Relaxed structures: ThNAt

In ThNAt, one N atom in 8 was replaced by C, O or Ge. All runs used one cell of 24 atoms, in which the atoms and the lattice relaxed.

ThNAt (P4/nmm), relaxed in r2SCAN+rVV10:
{"group": "P4/nmm", "origin": 2, "cell": {"a": 4.134, "c": 9.619}, "sites": [["At", "2c", 0.25, 0.25, 0.6655], ["N", "2a", 0.25, 0.75, 0], ["Th", "2c", 0.25, 0.25, 0.1169]]}

ThNAt (P4/nmm), relaxed in HSE06+D3(BJ):
{"group": "P4/nmm", "origin": 2, "cell": {"a": 4.089, "c": 9.231}, "sites": [["At", "2c", 0.25, 0.25, 0.6572], ["N", "2a", 0.25, 0.75, 0], ["Th", "2c", 0.25, 0.25, 0.1212]]}

C substituting for N in ThNAt (P4/nmm), 1 in 8, spin-polarized, relaxed in r2SCAN+D3(BJ):
{"group": "I-4m2", "cell": {"a": 8.314, "c": 19.251}, "sites": [["At", "8i", 0, 0.2491, 0.6675], ["At", "8i", 0, 0.2493, 0.1659], ["C", "2a", 0, 0, 0], ["N", "2b", 0, 0, 0.5], ["N", "4f", 0, 0.5, 0.0004], ["N", "8g", 0.2473, 0.2473, 0.5], ["Th", "8i", 0, 0.2477, 0.4413], ["Th", "8i", 0, 0.2553, 0.9419]]}

C substituting for N in ThNAt (P4/nmm), 1 in 8, spin-polarized, relaxed in rVV10:
{"group": "I-4m2", "cell": {"a": 8.373, "c": 19.237}, "sites": [["At", "8i", 0, 0.2486, 0.6701], ["At", "8i", 0, 0.2502, 0.1697], ["C", "2a", 0, 0, 0], ["N", "2b", 0, 0, 0.5], ["N", "4f", 0, 0.5, 0.0002], ["N", "8g", 0.2492, 0.2492, 0.5], ["Th", "8i", 0, 0.2499, 0.441], ["Th", "8i", 0, 0.253, 0.9399]]}

C substituting for N in ThNAt (P4/nmm), 1 in 8, spin-polarized, relaxed in r2SCAN+rVV10:
{"group": "I-4m2", "cell": {"a": 8.315, "c": 19.153}, "sites": [["At", "8i", 0, 0.2489, 0.6682], ["At", "8i", 0, 0.2492, 0.1666], ["C", "2a", 0, 0, 0], ["N", "2b", 0, 0, 0.5], ["N", "4f", 0, 0.5, 0.0002], ["N", "8g", 0.2476, 0.2476, 0.5], ["Th", "8i", 0, 0.2479, 0.4411], ["Th", "8i", 0, 0.2554, 0.9416]]}

C substituting for N in ThNAt (P4/nmm), 1 in 8, spin-polarized, relaxed in HSE06+D3(BJ):
{"group": "I-4m2", "cell": {"a": 8.194, "c": 18.401}, "sites": [["At", "8i", 0, 0.2482, 0.6722], ["At", "8i", 0, 0.2501, 0.1718], ["C", "2a", 0, 0, 0], ["N", "2b", 0, 0, 0.5], ["N", "4f", 0, 0.5, 0.5], ["N", "8g", 0.2497, 0.2497, 0.5], ["Th", "8i", 0, 0.25, 0.4393], ["Th", "8i", 0, 0.2535, 0.9378]]}

O substituting for N in ThNAt (P4/nmm), 1 in 8, relaxed in r2SCAN+D3(BJ):
{"group": "I-4m2", "cell": {"a": 8.236, "c": 19.309}, "sites": [["At", "8i", 0, 0.2491, 0.1661], ["At", "8i", 0, 0.2504, 0.6667], ["N", "2b", 0, 0, 0.5], ["N", "4f", 0, 0.5, 0.5012], ["N", "8g", 0.2476, 0.2476, 0], ["O", "2a", 0, 0, 0], ["Th", "8i", 0, 0.2499, 0.4408], ["Th", "8i", 0, 0.2551, 0.9398]]}

O substituting for N in ThNAt (P4/nmm), 1 in 8, relaxed in rVV10:
{"group": "I-4m2", "cell": {"a": 8.326, "c": 19.231}, "sites": [["At", "8i", 0, 0.2494, 0.169], ["At", "8i", 0, 0.2502, 0.6695], ["N", "2b", 0, 0, 0.5], ["N", "4f", 0, 0.5, 0.5012], ["N", "8g", 0.2475, 0.2475, 0], ["O", "2a", 0, 0, 0], ["Th", "8i", 0, 0.25, 0.4401], ["Th", "8i", 0, 0.2552, 0.9389]]}

O substituting for N in ThNAt (P4/nmm), 1 in 8, relaxed in r2SCAN+rVV10:
{"group": "I-4m2", "cell": {"a": 8.233, "c": 19.21}, "sites": [["At", "8i", 0, 0.2492, 0.1668], ["At", "8i", 0, 0.2504, 0.6674], ["N", "2b", 0, 0, 0.5], ["N", "4f", 0, 0.5, 0.5011], ["N", "8g", 0.2476, 0.2476, 0], ["O", "2a", 0, 0, 0], ["Th", "8i", 0, 0.2499, 0.4404], ["Th", "8i", 0, 0.2551, 0.9394]]}

Ge substituting for N in ThNAt (P4/nmm), 1 in 8, spin-polarized, relaxed in r2SCAN+D3(BJ):
{"group": "I-4m2", "cell": {"a": 8.431, "c": 19.239}, "sites": [["At", "8i", 0, 0.2438, 0.6702], ["At", "8i", 0, 0.2518, 0.167], ["Ge", "2a", 0, 0, 0], ["N", "2b", 0, 0, 0.5], ["N", "4f", 0, 0.5, 0.5016], ["N", "8g", 0.2447, 0.2447, 0.5], ["Th", "8i", 0, 0.2474, 0.4425], ["Th", "8i", 0, 0.2752, 0.9345]]}

Ge substituting for N in ThNAt (P4/nmm), 1 in 8, spin-polarized, relaxed in rVV10:
{"group": "I-4m2", "cell": {"a": 8.528, "c": 19.137}, "sites": [["At", "8i", 0, 0.2433, 0.673], ["At", "8i", 0, 0.2521, 0.1697], ["Ge", "2a", 0, 0, 0], ["N", "2b", 0, 0, 0.5], ["N", "4f", 0, 0.5, 0.5015], ["N", "8g", 0.2445, 0.2445, 0.5], ["Th", "8i", 0, 0.2472, 0.4416], ["Th", "8i", 0, 0.2759, 0.9336]]}

Ge substituting for N in ThNAt (P4/nmm), 1 in 8, spin-polarized, relaxed in r2SCAN+rVV10:
{"group": "I-4m2", "cell": {"a": 8.433, "c": 19.122}, "sites": [["At", "8i", 0, 0.2437, 0.6708], ["At", "8i", 0, 0.2517, 0.1676], ["Ge", "2a", 0, 0, 0], ["N", "2b", 0, 0, 0.5], ["N", "4f", 0, 0.5, 0.5015], ["N", "8g", 0.2447, 0.2447, 0.5], ["Th", "8i", 0, 0.2474, 0.4421], ["Th", "8i", 0, 0.2752, 0.9342]]}

Ge substituting for N in ThNAt (P4/nmm), 1 in 8, spin-polarized, relaxed in HSE06+D3(BJ):
{"group": "I-4m2", "cell": {"a": 8.345, "c": 18.247}, "sites": [["At", "8i", 0, 0.2426, 0.6757], ["At", "8i", 0, 0.251, 0.1718], ["Ge", "2a", 0, 0, 0], ["N", "2b", 0, 0, 0.5], ["N", "4f", 0, 0.5, 0.5012], ["N", "8g", 0.2452, 0.2452, 0.5], ["Th", "8i", 0, 0.2475, 0.4398], ["Th", "8i", 0, 0.2754, 0.9313]]}
